Relaxed point defects in Pt3IrGe4Se4 (P1)

Each is one defect in a periodic cell, named by the atoms that it adds and removes. Nearby atoms may have rearranged, and its site needn't be the most stable one. Unless it was free, the lattice is the bulk crystal's, which may come from another functional.

One Se vacancy (Ge16Ir4Pt12Se15), relaxed in r2SCAN+rVV10:
47
Lattice="-6.0027 -6.0543 -6.004 -6.0234 6.0557 -5.9847 6.0244 6.0352 -6.0065" pbc="T T T"
Pt -5.958 4.464 -15.027
Ge -3.666 3.781 -14.238
Se -9.746 0.787 -12.667
Se -3.594 0.765 -12.654
Se -6.753 5.207 -12.666
Se -0.729 5.207 -12.686
Se -3.696 6.832 -12.657
Pt -6.063 1.539 -11.983
Pt -0.002 1.634 -11.972
Ir -3.034 4.508 -11.994
Pt -0.07 7.639 -12.002
Ge -5.23 3.761 -11.372
Ge -8.329 2.293 -11.279
Ge -2.261 2.316 -11.268
Ge -2.339 8.359 -11.273
Se -2.288 -0.833 -9.758
Se -8.33 -0.83 -9.718
Se -5.307 0.818 -9.658
Se 0.72 0.83 -9.688
Se -2.319 5.217 -9.707
Se 0.706 6.87 -9.659
Pt -5.941 4.46 -9.077
Pt -5.948 -1.581 -9.01
Pt -8.972 1.556 -8.996
Pt -2.942 1.55 -9.008
Pt 0.035 4.471 -8.998
Pt -2.961 7.604 -8.997
Ge -0.712 2.245 -8.274
Ge -6.741 2.297 -8.282
Ge -3.714 3.781 -8.261
Ge -0.729 8.303 -8.253
Ge -3.677 -2.258 -8.245
Ge 2.301 3.762 -8.21
Se -3.701 0.784 -6.659
Se -0.745 5.205 -6.664
Ir -3.029 -1.559 -6.001
Pt -0.048 1.541 -6.006
Ir -3.102 4.51 -6.008
Ir 2.874 4.477 -5.966
Ge -2.304 2.293 -5.292
Ge 0.715 3.76 -5.272
Ge -5.235 -2.148 -5.241
Ge -5.158 3.685 -5.163
Se 0.709 0.8 -3.677
Se -2.302 -0.85 -3.645
Pt -2.943 1.561 -3.003
Ge -0.705 2.249 -2.25
